Relaxed structures: Bi4Se2S

One point defect at a time was put into Bi4Se2S: Bi-on-Se antisite; Se-on-Bi antisite (6-fold site); B interstitial. The perfect cell has 28 atoms. Its lattice was held, and the atoms relaxed.

A neutral Bi-on-Se antisite in Bi4Se2S (R-3m), 28-atom cell, relaxed in r2SCAN+D3(BJ):
{"group": "R3m", "cell": {"a": 8.451, "c": 40.65}, "sites": [["Bi", "3a", 0, 0, 0.1412], ["Bi", "3a", 0, 0, 0.2928], ["Bi", "3a", 0, 0, 0.5788], ["Bi", "3a", 0, 0, 0.7102], ["Bi", "3a", 0, 0, 0.8551], ["Bi", "9b", 0.0002, 0.5001, 0.7098], ["Bi", "9b", 0.0069, 0.5035, 0.8528], ["Bi", "9b", 0.1673, 0.3346, 0.6236], ["Bi", "9b", 0.1678, 0.3356, 0.4775], ["S", "3a", 0, 0, 0.0059], ["S", "9b", 0.011, 0.5055, 0.0013], ["Se", "3a", 0, 0, 0.4154], ["Se", "9b", 0.0035, 0.5018, 0.5873], ["Se", "9b", 0.007, 0.5035, 0.4145]]}

A neutral Bi-on-Se antisite in Bi4Se2S (R-3m), 28-atom cell, relaxed in rVV10:
{"group": "R3m", "cell": {"a": 8.635, "c": 40.346}, "sites": [["Bi", "3a", 0, 0, 0.1439], ["Bi", "3a", 0, 0, 0.2898], ["Bi", "3a", 0, 0, 0.4221], ["Bi", "3a", 0, 0, 0.7084], ["Bi", "3a", 0, 0, 0.8602], ["Bi", "9b", 0.0021, 0.501, 0.7099], ["Bi", "9b", 0.0021, 0.501, 0.8564], ["Bi", "9b", 0.1669, 0.3338, 0.623], ["Bi", "9b", 0.1713, 0.3427, 0.4797], ["S", "3a", 0, 0, 0.9943], ["S", "9b", 0.1707, 0.3413, 0.3321], ["Se", "3a", 0, 0, 0.5829], ["Se", "9b", 0.1681, 0.3363, 0.7477], ["Se", "9b", 0.1697, 0.3393, 0.9173]]}

A neutral Se-on-Bi antisite (6-fold site) in Bi4Se2S (R-3m), 28-atom cell, relaxed in r2SCAN+D3(BJ):
{"group": "R3m", "cell": {"a": 8.451, "c": 40.65}, "sites": [["Bi", "3a", 0, 0, 0.1439], ["Bi", "3a", 0, 0, 0.2915], ["Bi", "3a", 0, 0, 0.8544], ["Bi", "9b", 0.0005, 0.5002, 0.854], ["Bi", "9b", 0.167, 0.3339, 0.4776], ["Bi", "9b", 0.1672, 0.3343, 0.6231], ["Bi", "9b", 0.1689, 0.3377, 0.0399], ["S", "3a", 0, 0, 0.9984], ["S", "9b", 0.0174, 0.5087, 0.9982], ["Se", "3a", 0, 0, 0.4122], ["Se", "3a", 0, 0, 0.5853], ["Se", "3a", 0, 0, 0.7384], ["Se", "9b", 0.0106, 0.5053, 0.5856], ["Se", "9b", 0.1763, 0.3526, 0.7469]]}

A neutral Se-on-Bi antisite (6-fold site) in Bi4Se2S (R-3m), 28-atom cell, relaxed in rVV10:
{"group": "R3m", "cell": {"a": 8.635, "c": 40.346}, "sites": [["Bi", "3a", 0, 0, 0.1447], ["Bi", "3a", 0, 0, 0.7093], ["Bi", "3a", 0, 0, 0.8567], ["Bi", "9b", 0.0001, 0.5001, 0.8563], ["Bi", "9b", 0.0001, 0.5001, 0.7106], ["Bi", "9b", 0.0003, 0.5002, 0.1449], ["Bi", "9b", 0.0042, 0.5021, 0.2928], ["S", "3a", 0, 0, 0.0015], ["S", "9b", 0.1747, 0.3494, 0.3351], ["Se", "3a", 0, 0, 0.2631], ["Se", "3a", 0, 0, 0.4164], ["Se", "3a", 0, 0, 0.5858], ["Se", "9b", 0.0173, 0.5087, 0.5851], ["Se", "9b", 0.1713, 0.3427, 0.7494]]}

A neutral B interstitial in Bi4Se2S (R-3m), 28-atom cell, relaxed in r2SCAN+D3(BJ):
29
Lattice="-4.2257 7.3191 0 -4.2257 -7.3191 0 0 4.8794 13.55" pbc="T T T"
S -4.28 -0.034 0.082
S -2.821 -4.067 0.278
Bi -4.238 4.873 1.482
Bi -2.145 1.202 1.732
Bi -4.383 -2.39 1.941
Bi -6.375 1.06 1.942
Se -2.099 -1.257 3.176
Se -4.251 2.47 3.176
Se -4.341 -4.946 3.381
Se -6.332 -1.215 3.595
Bi -4.219 0.003 5.856
Bi -6.373 3.638 5.9
Bi -2.16 3.627 5.944
Bi -4.277 7.293 5.944
Bi -4.266 -2.419 7.65
Bi -6.34 1.173 7.651
Bi -2.141 1.203 7.71
Bi -4.289 4.842 7.691
Se -2.054 6.133 9.948
Se -4.092 9.836 10.187
Se -4.13 2.442 10.325
Se -6.289 6.181 10.325
Bi -4.374 -0.085 11.597
Bi -1.919 3.577 11.82
Bi -6.193 3.744 11.845
Bi -4.201 7.53 11.82
B -5.618 8.956 13.209
S -6.297 1.272 13.523
S -8.386 4.89 13.522

A neutral B interstitial in Bi4Se2S (R-3m), 28-atom cell, relaxed in rVV10:
29
Lattice="-4.3173 7.4778 0 -4.3173 -7.4778 0 0 4.9852 13.4486" pbc="T T T"
S -4.348 -0.016 0.065
S -2.855 -4.142 0.275
Bi -4.336 4.974 1.531
Bi -2.182 1.232 1.74
Bi -4.47 -2.437 1.942
Bi -6.504 1.086 1.943
Se -2.147 -1.287 3.24
Se -4.347 2.523 3.241
Se -4.415 -5.042 3.417
Se -6.488 -1.254 3.608
Bi -4.301 0.01 5.786
Bi -6.5 3.726 5.794
Bi -2.203 3.698 5.865
Bi -4.375 7.461 5.865
Bi -4.343 -2.479 7.61
Bi -6.477 1.219 7.61
Bi -2.179 1.235 7.69
Bi -4.384 4.947 7.652
Se -2.124 6.252 9.841
Se -4.184 10.049 10.048
Se -4.238 2.5 10.175
Se -6.43 6.297 10.174
Bi -4.469 -0.088 11.493
Bi -1.985 3.664 11.719
Bi -6.346 3.813 11.718
Bi -4.295 7.666 11.718
B -5.738 9.15 13.108
S -6.431 1.274 13.43
S -8.588 5.01 13.431
